Relaxed structures from a DFT study of an adlayer of atomic Br on Si-terminated tetragonal WSi2(112)

They can include metastable forms and reference structures, such as a clean host or a free molecule. Learned potentials proposed many of the starting structures, and made any amorphous part.

A slab (Br7Si60W24), relaxed in rev-vdW-DF2 with the first 48 atoms held:
91
Lattice="12.8777 0 0 -3.2607 9.6582 0 0 0 25" pbc="T T F"
Si 3.079 3.092 6
Si 9.518 3.092 6
Si -0.154 6.311 6
Si 6.285 6.311 6
Si 3.051 9.531 6
Si 9.49 9.531 6
Si 5.51 2.3 6.67
Si 11.949 2.3 6.67
Si 2.276 5.519 6.67
Si 8.715 5.519 6.67
Si -0.957 8.739 6.67
Si 5.482 8.739 6.67
W 1.479 1.485 7.322
W 7.918 1.485 7.322
W 4.685 4.705 7.322
W 11.124 4.705 7.322
W 1.451 7.924 7.322
W 7.89 7.924 7.322
Si 3.887 0.671 7.973
Si 10.326 0.671 7.973
Si 0.654 3.89 7.973
Si 7.093 3.89 7.973
Si 3.86 7.109 7.973
Si 10.299 7.109 7.973
Si 3.085 3.098 8.643
Si 9.524 3.098 8.643
Si -0.148 6.317 8.643
Si 6.29 6.317 8.643
Si 3.057 9.537 8.643
Si 9.496 9.537 8.643
W 5.493 2.283 9.294
W 11.932 2.283 9.294
W 2.26 5.503 9.294
W 8.699 5.503 9.294
W -0.973 8.722 9.294
W 5.465 8.722 9.294
Si 1.462 1.468 9.946
Si 7.901 1.468 9.946
Si 4.668 4.688 9.946
Si 11.107 4.688 9.946
Si 1.435 7.907 9.946
Si 7.874 7.907 9.946
Si 3.893 0.676 10.616
Si 10.332 0.676 10.616
Si 0.66 3.896 10.616
Si 7.099 3.896 10.616
Si 3.866 7.115 10.616
Si 10.304 7.115 10.616
W 3.083 3.097 11.247
W 9.528 3.104 11.246
W 6.287 6.317 11.247
W 3.047 9.527 11.244
W 9.495 9.536 11.25
W -0.148 6.321 11.261
Si 5.529 2.274 11.88
Si 11.946 2.304 11.872
Si 2.276 5.531 11.888
Si 8.717 5.523 11.873
Si -0.948 8.74 11.887
Si 5.452 8.761 11.881
Si 1.451 1.458 12.787
Si 4.657 4.678 12.782
Si 11.102 4.688 12.795
Si 1.468 7.945 12.775
Si 7.857 7.896 12.783
Si 7.817 1.383 12.964
W 10.347 0.694 13.136
W 0.674 3.909 13.139
W 7.118 3.911 13.133
W 10.315 7.136 13.142
W 3.907 0.711 13.155
W 3.897 7.132 13.157
Si 9.472 3.045 13.836
Si 3.026 3.068 13.851
Si -0.179 6.296 13.865
Si 6.262 6.255 13.856
Si 9.444 9.497 13.858
Si 2.921 9.399 14.236
Si 11.999 2.349 14.488
Si 5.497 2.429 14.473
Si 2.339 5.541 14.512
Si 8.774 5.564 14.49
Si 5.636 8.702 14.479
Si -0.98 8.854 14.509
Br 2.483 8.956 16.452
Br 11.963 2.342 16.739
Br 5.447 2.862 16.685
Br 8.793 5.496 16.741
Br 6.065 8.622 16.693
Br 2.272 5.274 16.752
Br -1.244 8.86 16.75

A slab (Br8Si60W24), relaxed in rev-vdW-DF2 with the first 48 atoms held:
92
Lattice="12.8777 0 0 -3.2607 9.6582 0 0 0 25" pbc="T T F"
Si 3.079 3.092 6
Si 9.518 3.092 6
Si -0.154 6.311 6
Si 6.285 6.311 6
Si 3.051 9.531 6
Si 9.49 9.531 6
Si 5.51 2.3 6.67
Si 11.949 2.3 6.67
Si 2.276 5.519 6.67
Si 8.715 5.519 6.67
Si -0.957 8.739 6.67
Si 5.482 8.739 6.67
W 1.479 1.485 7.322
W 7.918 1.485 7.322
W 4.685 4.705 7.322
W 11.124 4.705 7.322
W 1.451 7.924 7.322
W 7.89 7.924 7.322
Si 3.887 0.671 7.973
Si 10.326 0.671 7.973
Si 0.654 3.89 7.973
Si 7.093 3.89 7.973
Si 3.86 7.109 7.973
Si 10.299 7.109 7.973
Si 3.085 3.098 8.643
Si 9.524 3.098 8.643
Si -0.148 6.317 8.643
Si 6.29 6.317 8.643
Si 3.057 9.537 8.643
Si 9.496 9.537 8.643
W 5.493 2.283 9.294
W 11.932 2.283 9.294
W 2.26 5.503 9.294
W 8.699 5.503 9.294
W -0.973 8.722 9.294
W 5.465 8.722 9.294
Si 1.462 1.468 9.946
Si 7.901 1.468 9.946
Si 4.668 4.688 9.946
Si 11.107 4.688 9.946
Si 1.435 7.907 9.946
Si 7.874 7.907 9.946
Si 3.893 0.676 10.616
Si 10.332 0.676 10.616
Si 0.66 3.896 10.616
Si 7.099 3.896 10.616
Si 3.866 7.115 10.616
Si 10.304 7.115 10.616
W 3.084 3.077 11.277
W 9.504 3.091 11.271
W -0.139 6.321 11.264
W 6.288 6.299 11.267
W 3.04 9.541 11.259
W 9.504 9.533 11.253
Si 5.436 2.345 11.899
Si 11.967 2.292 11.867
Si 2.295 5.521 11.891
Si 8.702 5.504 11.878
Si -0.961 8.735 11.883
Si 5.448 8.737 11.907
Si 8.052 1.419 12.616
Si 1.464 7.944 12.629
Si 1.459 1.443 12.757
Si 4.683 4.691 12.829
Si 11.107 4.677 12.78
Si 7.883 7.89 12.763
W 10.397 0.682 13.142
W 0.654 3.909 13.118
W 10.314 7.109 13.118
W 7.149 3.949 13.237
W 3.873 7.149 13.186
W 3.9 0.608 13.273
Si 9.567 3.033 13.875
Si 2.956 3.272 13.863
Si -0.149 6.256 13.854
Si 6.282 6.277 13.855
Si 9.494 9.47 13.859
Si 6.209 1.575 14.028
Si 12.064 2.311 14.483
Si 8.982 5.47 14.487
Si 2.274 5.611 14.537
Si -0.921 8.563 14.501
Si 5.847 8.595 14.511
Si 2.722 8.961 14.563
Br 3.34 1.836 15.668
Br 6.574 3.15 15.793
Br 12.062 2.284 16.742
Br 8.983 5.498 16.746
Br -1.218 8.462 16.747
Br 2.276 5.287 16.781
Br 6.076 8.545 16.756
Br 2.435 8.965 16.809

A slab (Br8Si60W24), relaxed in rev-vdW-DF2 with the first 48 atoms held:
92
Lattice="12.8777 0 0 -3.2607 9.6582 0 0 0 25" pbc="T T F"
Si 3.079 3.092 6
Si 9.518 3.092 6
Si -0.154 6.311 6
Si 6.285 6.311 6
Si 3.051 9.531 6
Si 9.49 9.531 6
Si 5.51 2.3 6.67
Si 11.949 2.3 6.67
Si 2.276 5.519 6.67
Si 8.715 5.519 6.67
Si -0.957 8.739 6.67
Si 5.482 8.739 6.67
W 1.479 1.485 7.322
W 7.918 1.485 7.322
W 4.685 4.705 7.322
W 11.124 4.705 7.322
W 1.451 7.924 7.322
W 7.89 7.924 7.322
Si 3.887 0.671 7.973
Si 10.326 0.671 7.973
Si 0.654 3.89 7.973
Si 7.093 3.89 7.973
Si 3.86 7.109 7.973
Si 10.299 7.109 7.973
Si 3.085 3.098 8.643
Si 9.524 3.098 8.643
Si -0.148 6.317 8.643
Si 6.29 6.317 8.643
Si 3.057 9.537 8.643
Si 9.496 9.537 8.643
W 5.493 2.283 9.294
W 11.932 2.283 9.294
W 2.26 5.503 9.294
W 8.699 5.503 9.294
W -0.973 8.722 9.294
W 5.465 8.722 9.294
Si 1.462 1.468 9.946
Si 7.901 1.468 9.946
Si 4.668 4.688 9.946
Si 11.107 4.688 9.946
Si 1.435 7.907 9.946
Si 7.874 7.907 9.946
Si 3.893 0.676 10.616
Si 10.332 0.676 10.616
Si 0.66 3.896 10.616
Si 7.099 3.896 10.616
Si 3.866 7.115 10.616
Si 10.304 7.115 10.616
W 9.519 3.089 11.248
W 9.487 9.533 11.246
W 3.064 3.1 11.279
W -0.148 6.295 11.272
W 6.291 6.312 11.256
W 3.053 9.534 11.251
Si 5.529 2.295 11.892
Si 11.896 2.337 11.89
Si 2.267 5.504 11.898
Si 8.684 5.531 11.92
Si -1 8.749 11.903
Si 5.496 8.69 11.905
Si 4.676 4.688 12.616
Si 7.913 7.941 12.578
Si 1.568 1.434 12.682
Si 7.882 1.468 12.741
Si 1.443 7.892 12.748
Si 11.088 4.651 12.797
W 3.938 0.678 13.14
W 10.329 0.662 13.156
W 7.117 3.928 13.169
W 0.695 3.951 13.249
W 3.904 7.13 13.162
W 10.325 7.142 13.171
Si 9.49 2.949 13.897
Si 3.105 3.071 13.881
Si -0.176 6.29 13.85
Si 2.974 9.518 13.857
Si -0.337 1.561 14.079
Si 5.897 5.916 14.319
Si 5.504 2.424 14.542
Si 9.098 5.287 14.506
Si 2.323 5.703 14.533
Si -0.679 8.642 14.503
Si 9.047 8.889 14.531
Si 5.294 9.033 14.495
Br -0.006 3.141 15.796
Br 5.934 5.895 16.582
Br 9.518 5.044 16.724
Br -0.557 8.638 16.749
Br 8.645 8.806 16.748
Br 4.993 9.402 16.705
Br 5.342 2.209 16.783
Br 2.16 5.723 16.783

A slab (Br8Si60W24), relaxed in rev-vdW-DF2 with the first 48 atoms held:
92
Lattice="12.8777 0 0 -3.2607 9.6582 0 0 0 25" pbc="T T F"
Si 3.079 3.092 6
Si 9.518 3.092 6
Si -0.154 6.311 6
Si 6.285 6.311 6
Si 3.051 9.531 6
Si 9.49 9.531 6
Si 5.51 2.3 6.67
Si 11.949 2.3 6.67
Si 2.276 5.519 6.67
Si 8.715 5.519 6.67
Si -0.957 8.739 6.67
Si 5.482 8.739 6.67
W 1.479 1.485 7.322
W 7.918 1.485 7.322
W 4.685 4.705 7.322
W 11.124 4.705 7.322
W 1.451 7.924 7.322
W 7.89 7.924 7.322
Si 3.887 0.671 7.973
Si 10.326 0.671 7.973
Si 0.654 3.89 7.973
Si 7.093 3.89 7.973
Si 3.86 7.109 7.973
Si 10.299 7.109 7.973
Si 3.085 3.098 8.643
Si 9.524 3.098 8.643
Si -0.148 6.317 8.643
Si 6.29 6.317 8.643
Si 3.057 9.537 8.643
Si 9.496 9.537 8.643
W 5.493 2.283 9.294
W 11.932 2.283 9.294
W 2.26 5.503 9.294
W 8.699 5.503 9.294
W -0.973 8.722 9.294
W 5.465 8.722 9.294
Si 1.462 1.468 9.946
Si 7.901 1.468 9.946
Si 4.668 4.688 9.946
Si 11.107 4.688 9.946
Si 1.435 7.907 9.946
Si 7.874 7.907 9.946
Si 3.893 0.676 10.616
Si 10.332 0.676 10.616
Si 0.66 3.896 10.616
Si 7.099 3.896 10.616
Si 3.866 7.115 10.616
Si 10.304 7.115 10.616
W -0.162 6.319 11.239
W 3.08 3.069 11.282
W 9.538 3.086 11.319
W 6.286 6.319 11.255
W 3.039 9.541 11.275
W 9.498 9.534 11.28
Si 5.504 2.284 11.879
Si 2.232 5.537 11.903
Si 8.712 5.527 11.883
Si 5.493 8.746 11.869
Si -0.998 8.751 11.882
Si 11.941 2.288 12.003
Si 1.536 1.427 12.64
Si 4.649 4.684 12.732
Si 11.185 4.749 12.674
Si 1.523 7.864 12.666
Si 7.86 7.909 12.7
Si 7.904 1.47 12.789
W 7.059 3.926 13.115
W 3.902 7.127 13.135
W 10.334 0.609 13.169
W 3.956 0.713 13.25
W 0.721 3.918 13.175
W 10.286 7.138 13.169
Si 9.364 3.491 13.846
Si 6.228 6.256 13.847
Si 3.102 3.062 13.864
Si 9.432 9.444 13.93
Si 3.095 9.481 13.866
Si -0.391 8.033 14.1
Si 5.744 2.296 14.496
Si 2.659 5.381 14.512
Si -0.437 5.721 14.55
Si 5.55 8.679 14.485
Si 8.535 5.835 14.55
Si 0.24 2.045 14.708
Br 10.137 2.045 15.501
Br 0.124 9.526 15.833
Br 5.792 2.289 16.757
Br 2.825 5.323 16.763
Br -0.914 5.553 16.752
Br 8.293 5.715 16.797
Br 5.473 8.621 16.75
Br 0.585 1.874 16.934

A slab (Br8Si60W24), relaxed in rev-vdW-DF2 with the first 48 atoms held:
92
Lattice="12.8777 0 0 -3.2607 9.6582 0 0 0 25" pbc="T T F"
Si 3.079 3.092 6
Si 9.518 3.092 6
Si -0.154 6.311 6
Si 6.285 6.311 6
Si 3.051 9.531 6
Si 9.49 9.531 6
Si 5.51 2.3 6.67
Si 11.949 2.3 6.67
Si 2.276 5.519 6.67
Si 8.715 5.519 6.67
Si -0.957 8.739 6.67
Si 5.482 8.739 6.67
W 1.479 1.485 7.322
W 7.918 1.485 7.322
W 4.685 4.705 7.322
W 11.124 4.705 7.322
W 1.451 7.924 7.322
W 7.89 7.924 7.322
Si 3.887 0.671 7.973
Si 10.326 0.671 7.973
Si 0.654 3.89 7.973
Si 7.093 3.89 7.973
Si 3.86 7.109 7.973
Si 10.299 7.109 7.973
Si 3.085 3.098 8.643
Si 9.524 3.098 8.643
Si -0.148 6.317 8.643
Si 6.29 6.317 8.643
Si 3.057 9.537 8.643
Si 9.496 9.537 8.643
W 5.493 2.283 9.294
W 11.932 2.283 9.294
W 2.26 5.503 9.294
W 8.699 5.503 9.294
W -0.973 8.722 9.294
W 5.465 8.722 9.294
Si 1.462 1.468 9.946
Si 7.901 1.468 9.946
Si 4.668 4.688 9.946
Si 11.107 4.688 9.946
Si 1.435 7.907 9.946
Si 7.874 7.907 9.946
Si 3.893 0.676 10.616
Si 10.332 0.676 10.616
Si 0.66 3.896 10.616
Si 7.099 3.896 10.616
Si 3.866 7.115 10.616
Si 10.304 7.115 10.616
W -0.161 6.313 11.23
W 3.074 3.09 11.263
W 9.533 3.088 11.319
W 6.285 6.322 11.253
W 3.058 9.54 11.258
W 9.497 9.535 11.278
Si 5.519 2.292 11.874
Si 2.24 5.541 11.881
Si 8.716 5.54 11.891
Si -0.959 8.712 11.899
Si 5.477 8.749 11.874
Si 11.932 2.295 12.007
Si 1.537 1.433 12.615
Si 11.195 4.762 12.713
Si 7.855 7.913 12.719
Si 7.887 1.48 12.802
Si 4.627 4.684 12.755
Si 1.419 7.861 12.773
W 3.937 0.677 13.131
W 7.051 3.934 13.123
W 3.871 7.129 13.134
W 10.319 0.61 13.171
W 0.736 3.927 13.158
W 10.305 7.172 13.177
Si 9.36 3.504 13.85
Si 6.211 6.27 13.845
Si 3.079 3.026 13.87
Si 3.019 9.486 13.852
Si 9.431 9.491 13.917
Si -0.359 5.977 14.383
Si -0.585 8.483 14.449
Si 5.529 2.405 14.493
Si 2.446 5.513 14.491
Si 5.49 8.707 14.485
Si 8.536 5.859 14.563
Si 0.275 2.081 14.73
Br 10.173 2.049 15.481
Br -0.97 5.39 16.514
Br 5.602 2.316 16.744
Br 2.738 5.384 16.723
Br 5.405 8.667 16.746
Br -0.284 8.832 16.663
Br 8.258 5.766 16.805
Br 0.663 1.929 16.932

A slab (Br10Si60W24), relaxed in rev-vdW-DF2 with the first 48 atoms held:
94
Lattice="12.8777 0 0 -3.2607 9.6582 0 0 0 25" pbc="T T F"
Si 3.079 3.092 6
Si 9.518 3.092 6
Si -0.154 6.311 6
Si 6.285 6.311 6
Si 3.051 9.531 6
Si 9.49 9.531 6
Si 5.51 2.3 6.67
Si 11.949 2.3 6.67
Si 2.276 5.519 6.67
Si 8.715 5.519 6.67
Si -0.957 8.739 6.67
Si 5.482 8.739 6.67
W 1.479 1.485 7.322
W 7.918 1.485 7.322
W 4.685 4.705 7.322
W 11.124 4.705 7.322
W 1.451 7.924 7.322
W 7.89 7.924 7.322
Si 3.887 0.671 7.973
Si 10.326 0.671 7.973
Si 0.654 3.89 7.973
Si 7.093 3.89 7.973
Si 3.86 7.109 7.973
Si 10.299 7.109 7.973
Si 3.085 3.098 8.643
Si 9.524 3.098 8.643
Si -0.148 6.317 8.643
Si 6.29 6.317 8.643
Si 3.057 9.537 8.643
Si 9.496 9.537 8.643
W 5.493 2.283 9.294
W 11.932 2.283 9.294
W 2.26 5.503 9.294
W 8.699 5.503 9.294
W -0.973 8.722 9.294
W 5.465 8.722 9.294
Si 1.462 1.468 9.946
Si 7.901 1.468 9.946
Si 4.668 4.688 9.946
Si 11.107 4.688 9.946
Si 1.435 7.907 9.946
Si 7.874 7.907 9.946
Si 3.893 0.676 10.616
Si 10.332 0.676 10.616
Si 0.66 3.896 10.616
Si 7.099 3.896 10.616
Si 3.866 7.115 10.616
Si 10.304 7.115 10.616
W 6.281 6.308 11.236
W 3.058 9.531 11.247
W 9.474 9.535 11.246
W 3.075 3.087 11.273
W 9.523 3.073 11.289
W -0.16 6.305 11.294
Si 5.524 2.288 11.881
Si 11.879 2.344 11.911
Si 2.27 5.51 11.891
Si 8.691 5.518 11.912
Si 5.482 8.706 11.895
Si -0.998 8.712 12.083
Si 1.64 1.416 12.591
Si 7.881 7.936 12.562
Si 7.905 1.445 12.741
Si 4.719 4.729 12.692
Si 1.458 7.94 12.709
Si 11.153 4.707 12.825
W 7.088 3.91 13.124
W 3.886 7.117 13.133
W 10.344 0.597 13.235
W 4.002 0.729 13.186
W 0.714 3.914 13.209
W 10.233 7.133 13.218
Si 9.395 3.366 13.839
Si 0.033 6.238 13.848
Si 3.079 9.447 13.828
Si 3.178 3.1 13.854
Si -0.181 1.529 14.006
Si 6.083 6.043 14.381
Si 5.764 2.238 14.508
Si 2.601 5.409 14.514
Si 5.591 8.538 14.482
Si 9.04 8.954 14.522
Si 8.576 5.685 14.556
Si -1.271 7.587 15.226
Br 9.869 1.904 15.564
Br -0.141 9.635 15.591
Br 0.211 3.094 15.779
Br 5.504 5.388 16.497
Br 5.83 1.907 16.75
Br 8.869 5.107 16.737
Br 2.142 5.698 16.713
Br 5.089 8.807 16.689
Br 8.748 8.932 16.785
Br -1.117 6.913 17.346

A slab (Br10Si60W24), relaxed in rev-vdW-DF2 with the first 48 atoms held:
94
Lattice="12.8777 0 0 -3.2607 9.6582 0 0 0 25" pbc="T T F"
Si 3.079 3.092 6
Si 9.518 3.092 6
Si -0.154 6.311 6
Si 6.285 6.311 6
Si 3.051 9.531 6
Si 9.49 9.531 6
Si 5.51 2.3 6.67
Si 11.949 2.3 6.67
Si 2.276 5.519 6.67
Si 8.715 5.519 6.67
Si -0.957 8.739 6.67
Si 5.482 8.739 6.67
W 1.479 1.485 7.322
W 7.918 1.485 7.322
W 4.685 4.705 7.322
W 11.124 4.705 7.322
W 1.451 7.924 7.322
W 7.89 7.924 7.322
Si 3.887 0.671 7.973
Si 10.326 0.671 7.973
Si 0.654 3.89 7.973
Si 7.093 3.89 7.973
Si 3.86 7.109 7.973
Si 10.299 7.109 7.973
Si 3.085 3.098 8.643
Si 9.524 3.098 8.643
Si -0.148 6.317 8.643
Si 6.29 6.317 8.643
Si 3.057 9.537 8.643
Si 9.496 9.537 8.643
W 5.493 2.283 9.294
W 11.932 2.283 9.294
W 2.26 5.503 9.294
W 8.699 5.503 9.294
W -0.973 8.722 9.294
W 5.465 8.722 9.294
Si 1.462 1.468 9.946
Si 7.901 1.468 9.946
Si 4.668 4.688 9.946
Si 11.107 4.688 9.946
Si 1.435 7.907 9.946
Si 7.874 7.907 9.946
Si 3.893 0.676 10.616
Si 10.332 0.676 10.616
Si 0.66 3.896 10.616
Si 7.099 3.896 10.616
Si 3.866 7.115 10.616
Si 10.304 7.115 10.616
W 3.033 9.539 11.248
W 9.488 9.533 11.243
W 3.064 3.075 11.289
W 9.511 3.083 11.251
W -0.14 6.291 11.262
W 6.287 6.304 11.293
Si 11.915 2.316 11.877
Si 5.443 2.357 11.891
Si 2.29 5.485 11.897
Si 8.724 5.511 11.885
Si -0.995 8.734 11.9
Si 5.451 8.697 12.066
Si 1.57 1.397 12.646
Si 8.046 1.421 12.555
Si 1.453 7.928 12.614
Si 11.114 4.668 12.741
Si 7.921 7.969 12.663
Si 4.724 4.695 12.879
W 10.338 7.114 13.135
W 10.392 0.706 13.184
W 0.665 3.92 13.217
W 7.177 3.927 13.212
W 3.814 7.13 13.214
W 3.921 0.607 13.271
Si 9.586 3.029 13.826
Si -0.132 6.245 13.813
Si 6.52 6.271 13.836
Si 3.046 3.264 13.884
Si 6.222 1.61 14.014
Si -0.312 1.605 14.103
Si 9.201 5.317 14.506
Si -0.699 8.436 14.503
Si 2.706 9.019 14.507
Si 9.262 8.956 14.496
Si 2.349 5.597 14.55
Si 5.185 7.59 15.214
Br 9.234 0.153 15.512
Br 3.283 1.762 15.691
Br -0.134 3.211 15.786
Br 6.56 3.169 15.786
Br -0.64 8.152 16.749
Br 8.88 8.826 16.733
Br 9.323 5.134 16.764
Br 2.198 5.432 16.8
Br 2.707 9.131 16.814
Br 5.54 6.755 17.26

A slab (Br10Si60W24), relaxed in rev-vdW-DF2 with the first 48 atoms held:
94
Lattice="12.8777 0 0 -3.2607 9.6582 0 0 0 25" pbc="T T F"
Si 3.079 3.092 6
Si 9.518 3.092 6
Si -0.154 6.311 6
Si 6.285 6.311 6
Si 3.051 9.531 6
Si 9.49 9.531 6
Si 5.51 2.3 6.67
Si 11.949 2.3 6.67
Si 2.276 5.519 6.67
Si 8.715 5.519 6.67
Si -0.957 8.739 6.67
Si 5.482 8.739 6.67
W 1.479 1.485 7.322
W 7.918 1.485 7.322
W 4.685 4.705 7.322
W 11.124 4.705 7.322
W 1.451 7.924 7.322
W 7.89 7.924 7.322
Si 3.887 0.671 7.973
Si 10.326 0.671 7.973
Si 0.654 3.89 7.973
Si 7.093 3.89 7.973
Si 3.86 7.109 7.973
Si 10.299 7.109 7.973
Si 3.085 3.098 8.643
Si 9.524 3.098 8.643
Si -0.148 6.317 8.643
Si 6.29 6.317 8.643
Si 3.057 9.537 8.643
Si 9.496 9.537 8.643
W 5.493 2.283 9.294
W 11.932 2.283 9.294
W 2.26 5.503 9.294
W 8.699 5.503 9.294
W -0.973 8.722 9.294
W 5.465 8.722 9.294
Si 1.462 1.468 9.946
Si 7.901 1.468 9.946
Si 4.668 4.688 9.946
Si 11.107 4.688 9.946
Si 1.435 7.907 9.946
Si 7.874 7.907 9.946
Si 3.893 0.676 10.616
Si 10.332 0.676 10.616
Si 0.66 3.896 10.616
Si 7.099 3.896 10.616
Si 3.866 7.115 10.616
Si 10.304 7.115 10.616
W 6.293 6.312 11.241
W 3.051 9.526 11.246
W 9.471 9.538 11.245
W 3.07 3.087 11.255
W 9.526 3.074 11.277
W -0.156 6.31 11.29
Si 5.542 2.255 11.877
Si 11.874 2.354 11.896
Si 2.271 5.521 11.882
Si 8.736 5.502 11.889
Si 5.452 8.75 11.887
Si -0.989 8.707 12.074
Si 1.618 1.415 12.569
Si 7.875 7.928 12.615
Si 4.678 4.683 12.724
Si 1.494 7.987 12.725
Si 7.846 1.391 12.83
Si 11.142 4.694 12.861
W 7.098 3.899 13.103
W 3.906 7.111 13.12
W 3.983 0.749 13.2
W 0.725 3.933 13.217
W 10.243 7.125 13.221
W 10.332 0.609 13.269
Si 3.123 3.09 13.817
Si 6.286 6.221 13.816
Si 0.062 6.286 13.83
Si 9.401 3.234 13.853
Si -0.217 1.589 14.003
Si 2.956 9.327 14.236
Si 5.582 2.424 14.478
Si 2.663 5.408 14.515
Si 8.67 5.584 14.543
Si 5.623 8.498 14.48
Si 9.109 9.003 14.513
Si -1.267 7.603 15.222
Br 2.843 0.133 15.542
Br 9.752 1.798 15.692
Br 0.114 3.162 15.772
Br 2.623 8.917 16.484
Br 5.461 2.757 16.704
Br 5.858 8.085 16.698
Br 2.672 5.285 16.765
Br 8.517 5.288 16.777
Br 9.14 9.124 16.814
Br -0.962 6.737 17.257

A slab (Br10Si60W24), relaxed in rev-vdW-DF2 with the first 48 atoms held:
94
Lattice="12.8777 0 0 -3.2607 9.6582 0 0 0 25" pbc="T T F"
Si 3.079 3.092 6
Si 9.518 3.092 6
Si -0.154 6.311 6
Si 6.285 6.311 6
Si 3.051 9.531 6
Si 9.49 9.531 6
Si 5.51 2.3 6.67
Si 11.949 2.3 6.67
Si 2.276 5.519 6.67
Si 8.715 5.519 6.67
Si -0.957 8.739 6.67
Si 5.482 8.739 6.67
W 1.479 1.485 7.322
W 7.918 1.485 7.322
W 4.685 4.705 7.322
W 11.124 4.705 7.322
W 1.451 7.924 7.322
W 7.89 7.924 7.322
Si 3.887 0.671 7.973
Si 10.326 0.671 7.973
Si 0.654 3.89 7.973
Si 7.093 3.89 7.973
Si 3.86 7.109 7.973
Si 10.299 7.109 7.973
Si 3.085 3.098 8.643
Si 9.524 3.098 8.643
Si -0.148 6.317 8.643
Si 6.29 6.317 8.643
Si 3.057 9.537 8.643
Si 9.496 9.537 8.643
W 5.493 2.283 9.294
W 11.932 2.283 9.294
W 2.26 5.503 9.294
W 8.699 5.503 9.294
W -0.973 8.722 9.294
W 5.465 8.722 9.294
Si 1.462 1.468 9.946
Si 7.901 1.468 9.946
Si 4.668 4.688 9.946
Si 11.107 4.688 9.946
Si 1.435 7.907 9.946
Si 7.874 7.907 9.946
Si 3.893 0.676 10.616
Si 10.332 0.676 10.616
Si 0.66 3.896 10.616
Si 7.099 3.896 10.616
Si 3.866 7.115 10.616
Si 10.304 7.115 10.616
W 3.047 9.528 11.235
W 3.069 3.081 11.265
W 9.526 3.067 11.266
W -0.16 6.31 11.295
W 6.306 6.326 11.31
W 9.471 9.534 11.258
Si 5.537 2.267 11.882
Si 11.885 2.335 11.895
Si 2.255 5.513 11.881
Si 8.715 5.51 11.911
Si 5.486 8.729 11.891
Si -1.001 8.71 12.086
Si 1.62 1.409 12.589
Si 4.646 4.653 12.594
Si 7.911 7.946 12.589
Si 1.447 7.947 12.69
Si 7.864 1.422 12.781
Si 11.13 4.667 12.856
W 7.102 3.908 13.135
W 3.895 7.116 13.113
W 3.988 0.742 13.201
W 0.715 3.925 13.221
W 10.256 7.122 13.245
W 10.323 0.604 13.302
Si 3.117 3.099 13.839
Si 9.432 3.113 13.825
Si 0.044 6.253 13.84
Si 2.989 9.47 13.836
Si -0.207 1.564 14.017
Si 6.053 6.043 13.973
Si 5.508 2.529 14.519
Si 2.638 5.444 14.512
Si 9.071 8.966 14.533
Si 8.987 5.345 14.553
Si 5.285 8.744 14.566
Si -1.243 7.582 15.245
Br -0.149 9.652 15.614
Br 9.907 1.802 15.722
Br 0.206 3.142 15.792
Br 6.543 7.02 16.1
Br 4.152 9.337 16.572
Br 5.308 2.639 16.774
Br 8.976 4.918 16.795
Br 2.617 5.49 16.768
Br 9.1 9.139 16.85
Br -0.933 6.774 17.306

A slab (Br12Si60W24), relaxed in rev-vdW-DF2 with the first 48 atoms held:
96
Lattice="12.8777 0 0 -3.2607 9.6582 0 0 0 25" pbc="T T F"
Si 3.079 3.092 6
Si 9.518 3.092 6
Si -0.154 6.311 6
Si 6.285 6.311 6
Si 3.051 9.531 6
Si 9.49 9.531 6
Si 5.51 2.3 6.67
Si 11.949 2.3 6.67
Si 2.276 5.519 6.67
Si 8.715 5.519 6.67
Si -0.957 8.739 6.67
Si 5.482 8.739 6.67
W 1.479 1.485 7.322
W 7.918 1.485 7.322
W 4.685 4.705 7.322
W 11.124 4.705 7.322
W 1.451 7.924 7.322
W 7.89 7.924 7.322
Si 3.887 0.671 7.973
Si 10.326 0.671 7.973
Si 0.654 3.89 7.973
Si 7.093 3.89 7.973
Si 3.86 7.109 7.973
Si 10.299 7.109 7.973
Si 3.085 3.098 8.643
Si 9.524 3.098 8.643
Si -0.148 6.317 8.643
Si 6.29 6.317 8.643
Si 3.057 9.537 8.643
Si 9.496 9.537 8.643
W 5.493 2.283 9.294
W 11.932 2.283 9.294
W 2.26 5.503 9.294
W 8.699 5.503 9.294
W -0.973 8.722 9.294
W 5.465 8.722 9.294
Si 1.462 1.468 9.946
Si 7.901 1.468 9.946
Si 4.668 4.688 9.946
Si 11.107 4.688 9.946
Si 1.435 7.907 9.946
Si 7.874 7.907 9.946
Si 3.893 0.676 10.616
Si 10.332 0.676 10.616
Si 0.66 3.896 10.616
Si 7.099 3.896 10.616
Si 3.866 7.115 10.616
Si 10.304 7.115 10.616
W 6.276 6.305 11.223
W 3.079 3.09 11.272
W 9.52 3.066 11.261
W -0.179 6.322 11.26
W 3.046 9.523 11.254
W 9.485 9.53 11.261
Si 5.467 2.305 11.903
Si 2.276 5.487 11.901
Si 8.658 5.509 11.92
Si 5.49 8.679 11.923
Si 11.961 2.23 12.115
Si -1.03 8.753 12.104
Si 4.678 4.704 12.534
Si 7.888 7.918 12.475
Si 1.502 1.508 12.604
Si 7.878 1.457 12.717
Si 11.103 4.654 12.672
Si 1.437 7.937 12.66
W 7.083 3.925 13.144
W 3.979 0.744 13.211
W 0.727 3.98 13.201
W 3.905 7.112 13.153
W 10.246 7.087 13.234
W 10.307 0.639 13.27
Si 9.437 3.039 13.813
Si -0.113 6.3 13.766
Si 3.043 9.474 13.808
Si 2.77 2.796 14.211
Si 5.735 5.732 14.434
Si 5.864 2.181 14.517
Si 2.205 5.843 14.538
Si 8.794 8.765 14.531
Si 8.943 5.27 14.562
Si 5.297 8.891 14.58
Si -1.373 7.66 15.243
Si 11.166 1.674 15.339
Br -0.483 3.729 15.595
Br 0.255 9.345 15.603
Br 0.449 0.654 15.987
Br 7.833 7.824 16.381
Br 2.833 2.908 16.515
Br 5.388 5.385 16.639
Br 6.149 1.968 16.733
Br 1.88 6.214 16.747
Br 4.633 8.789 16.739
Br 8.924 4.694 16.752
Br 10.326 1.63 17.411
Br -1.512 7.133 17.401
